Relaxed structures: C2/m TaAs2(100) on P63/mmc MoS2(0001)

4 cells of TaAs2(100) on 12 of MoS2(0001), with [01-1] along [5-4-10]; the film is strained by +1.9% and −3.0% in the plane and +0.6% along its normal. The learned potential PET-MAD placed the film on the substrate, for up to three pairs of terminations. DFT then relaxed up to 6 Å on each side of the interface, with the rest of the substrate held and the rest of the film rigid, and the same atoms of each slab alone.

The interface (48 As, 48 Mo, 96 S and 24 Ta atoms), relaxed in r2SCAN+rVV10:
216
Lattice="-1.5874 8.2483 0 -12.6991 0 0 0 0 48" pbc="T T F"
S -11.113 0.918 6.618
S -7.938 0.918 6.618
S -4.763 0.918 6.618
S -1.589 0.918 6.618
S -12.7 3.667 6.618
S -9.525 3.667 6.618
S -6.351 3.667 6.618
S -3.176 3.667 6.618
S -11.113 6.417 6.618
S -7.938 6.417 6.618
S -4.763 6.417 6.618
S -1.589 6.417 6.618
Mo -12.701 1.833 8.173
Mo -9.527 1.833 8.173
Mo -6.352 1.833 8.173
Mo -3.177 1.833 8.173
Mo -11.114 4.583 8.173
Mo -7.939 4.583 8.173
Mo -4.764 4.583 8.173
Mo -1.59 4.583 8.173
Mo -12.701 7.332 8.173
Mo -9.527 7.332 8.173
Mo -6.352 7.332 8.173
Mo -3.177 7.332 8.173
S -11.114 0.918 9.729
S -7.939 0.918 9.729
S -4.764 0.918 9.729
S -1.589 0.918 9.729
S -12.701 3.668 9.729
S -9.526 3.668 9.729
S -6.352 3.668 9.729
S -3.177 3.668 9.729
S -11.114 6.417 9.729
S -7.939 6.417 9.729
S -4.764 6.417 9.729
S -1.589 6.417 9.729
S -12.699 1.833 12.779
S -9.524 1.833 12.779
S -6.349 1.833 12.779
S -3.175 1.833 12.779
S -11.112 4.582 12.779
S -7.937 4.582 12.779
S -4.762 4.582 12.779
S -1.587 4.582 12.779
S -12.699 7.332 12.779
S -9.524 7.332 12.779
S -6.349 7.332 12.779
S -3.175 7.332 12.779
Mo -11.112 0.916 14.335
Mo -7.937 0.916 14.335
Mo -4.762 0.916 14.335
Mo -1.587 0.916 14.335
Mo -12.699 3.666 14.335
Mo -9.524 3.666 14.335
Mo -6.349 3.666 14.335
Mo -3.175 3.666 14.335
Mo -11.112 6.415 14.335
Mo -7.937 6.415 14.335
Mo -4.762 6.415 14.335
Mo -1.587 6.415 14.335
S -12.699 1.833 15.89
S -9.524 1.833 15.89
S -6.349 1.833 15.89
S -3.175 1.833 15.89
S -11.112 4.582 15.89
S -7.937 4.582 15.89
S -4.762 4.582 15.89
S -1.587 4.582 15.89
S -12.699 7.332 15.89
S -9.524 7.332 15.89
S -6.349 7.332 15.89
S -3.175 7.332 15.89
S -11.112 0.916 18.98
S -7.937 0.916 18.98
S -4.762 0.916 18.98
S -1.587 0.916 18.98
S -12.699 3.666 18.98
S -9.524 3.666 18.98
S -6.349 3.666 18.98
S -3.175 3.666 18.98
S -11.112 6.415 18.98
S -7.937 6.415 18.98
S -4.762 6.415 18.98
S -1.587 6.415 18.98
Mo -12.699 1.833 20.536
Mo -9.524 1.833 20.536
Mo -6.349 1.833 20.536
Mo -3.175 1.833 20.536
Mo -11.112 4.582 20.536
Mo -7.937 4.582 20.536
Mo -4.762 4.582 20.536
Mo -1.587 4.582 20.536
Mo -12.699 7.332 20.536
Mo -9.524 7.332 20.536
Mo -6.349 7.332 20.536
Mo -3.175 7.332 20.536
S -11.112 0.916 22.091
S -7.937 0.916 22.091
S -4.762 0.916 22.091
S -1.587 0.916 22.091
S -12.699 3.666 22.091
S -9.524 3.666 22.091
S -6.349 3.666 22.091
S -3.175 3.666 22.091
S -11.112 6.415 22.091
S -7.937 6.415 22.091
S -4.762 6.415 22.091
S -1.587 6.415 22.091
S -12.706 1.828 25.15
S -3.223 1.828 25.123
S -7.971 4.553 25.145
S -1.606 4.575 25.144
S -6.384 7.337 25.126
S -3.203 7.319 25.119
S -9.569 1.796 25.179
S -6.4 1.844 25.16
S -11.122 4.578 25.169
S -4.787 4.571 25.151
S -12.73 7.313 25.185
S -9.58 7.32 25.15
Mo -11.155 0.886 26.747
Mo -7.968 0.899 26.717
Mo -4.809 0.92 26.694
Mo -1.631 0.918 26.662
Mo -9.547 3.63 26.719
Mo -3.193 3.649 26.695
Mo -12.718 3.667 26.705
Mo -6.37 3.678 26.719
Mo -11.148 6.4 26.744
Mo -7.964 6.406 26.671
Mo -4.797 6.412 26.685
Mo -1.631 6.403 26.708
S -12.763 1.839 28.245
S -3.209 1.81 28.245
S -7.966 4.601 28.236
S -9.521 7.302 28.236
S -6.386 7.327 28.247
S -3.236 7.351 28.189
S -9.546 1.757 28.316
S -6.389 1.866 28.287
S -11.128 4.55 28.281
S -4.725 4.589 28.301
S -1.621 4.568 28.262
S -12.776 7.305 28.355
As -11.93 1.448 30.894
As -6.446 5.488 30.901
As -9.078 3.509 30.99
As -3.512 7.456 30.952
As -2.393 2.804 31.113
As -12.304 4.902 31.144
As -5.138 0.727 31.151
As -9.569 7.042 31.238
Ta -9.467 0.998 31.314
Ta -4.005 4.931 31.294
Ta -13.683 7.172 31.3
Ta -6.608 2.928 31.382
Ta -3.071 0.872 32.817
Ta -13.023 2.962 32.801
Ta -10.239 5.036 32.838
As -1.815 5.116 32.807
Ta -7.44 7.062 32.824
As -7.337 0.968 32.905
As -4.565 3.01 32.944
As -11.705 7.212 32.922
As -0.496 0.293 33.311
As -10.447 2.374 33.329
As -7.66 4.403 33.335
As -4.877 6.445 33.309
As -4.746 0.257 34.858
As -1.973 2.326 34.852
As -11.91 4.393 34.86
As -9.115 6.448 34.875
As -2.254 5.745 35.229
As -7.823 1.629 35.258
As -5.041 3.688 35.263
As -12.178 7.831 35.267
Ta -12.114 1.727 35.387
Ta -9.34 3.789 35.395
Ta -6.549 5.848 35.398
Ta -3.769 7.907 35.382
Ta -5.734 1.712 36.894
Ta -2.956 3.774 36.894
Ta -12.877 5.836 36.894
Ta -10.099 7.898 36.894
As -10.023 1.8 37.003
As -7.245 3.862 37.003
As -4.467 5.924 37.003
As -1.689 7.986 37.003
As -3.175 1.112 37.47
As -13.096 3.174 37.47
As -10.318 5.236 37.47
As -7.54 7.298 37.47
As -7.409 1.093 38.903
As -4.631 3.155 38.903
As -1.853 5.217 38.903
As -11.774 7.279 38.903
As -0.588 0.4 39.301
As -10.509 2.462 39.301
As -7.731 4.524 39.301
As -4.953 6.587 39.301
Ta -4.846 0.495 39.535
Ta -2.068 2.557 39.535
Ta -11.989 4.619 39.535
Ta -9.211 6.681 39.535
Ta -11.18 0.457 40.851
Ta -8.402 2.519 40.851
Ta -5.624 4.581 40.851
Ta -2.846 6.643 40.851
As -2.741 0.576 41.18
As -12.662 2.638 41.18
As -9.885 4.7 41.18
As -7.107 6.763 41.18
As -8.746 0.052 41.493
As -5.968 2.114 41.493
As -3.19 4.176 41.493
As -13.111 6.238 41.493

The strained slab of C2/m TaAs2(100) alone (48 As and 24 Ta atoms), relaxed in r2SCAN+rVV10:
72
Lattice="-1.5874 8.2483 0 -12.6991 0 0 0 0 24" pbc="T T F"
As -11.909 1.27 6.492
As -9.131 3.332 6.492
As -6.353 5.394 6.493
As -3.575 7.456 6.493
As -5.236 0.783 6.92
As -2.458 2.845 6.92
As -12.379 4.907 6.92
As -9.601 6.97 6.92
Ta -9.52 0.939 7.295
Ta -6.741 3.001 7.295
Ta -3.963 5.063 7.295
Ta -13.885 7.125 7.295
Ta -3.118 0.849 8.613
Ta -13.039 2.911 8.613
Ta -10.261 4.973 8.613
Ta -7.483 7.035 8.613
As -7.373 0.923 8.8
As -4.595 2.985 8.8
As -1.817 5.047 8.8
As -11.738 7.109 8.8
As -0.571 0.291 9.223
As -10.492 2.353 9.223
As -7.714 4.415 9.223
As -4.936 6.477 9.223
As -4.806 0.261 10.679
As -2.028 2.323 10.679
As -11.95 4.385 10.679
As -9.172 6.447 10.679
As -7.869 1.618 11.121
As -5.091 3.68 11.121
As -2.313 5.742 11.121
As -12.234 7.805 11.121
Ta -12.166 1.725 11.246
Ta -9.388 3.787 11.246
Ta -6.61 5.849 11.246
Ta -3.832 7.911 11.246
Ta -5.784 1.703 12.745
Ta -3.006 3.765 12.745
Ta -12.927 5.827 12.745
Ta -10.149 7.889 12.745
As -10.072 1.791 12.854
As -7.295 3.853 12.854
As -4.517 5.915 12.854
As -1.739 7.977 12.854
As -3.225 1.103 13.322
As -13.146 3.165 13.322
As -10.368 5.227 13.322
As -7.59 7.289 13.322
As -7.459 1.084 14.754
As -4.681 3.146 14.754
As -1.903 5.208 14.754
As -11.824 7.271 14.754
As -0.638 0.392 15.152
As -10.559 2.454 15.152
As -7.781 4.516 15.152
As -5.003 6.578 15.152
Ta -4.896 0.486 15.387
Ta -2.118 2.548 15.387
Ta -12.039 4.61 15.387
Ta -9.261 6.672 15.387
Ta -11.23 0.448 16.703
Ta -8.452 2.51 16.703
Ta -5.674 4.572 16.703
Ta -2.896 6.634 16.703
As -2.791 0.567 17.032
As -12.712 2.629 17.032
As -9.934 4.691 17.032
As -7.157 6.754 17.032
As -8.796 0.043 17.344
As -6.018 2.105 17.344
As -3.24 4.167 17.344
As -13.161 6.229 17.344
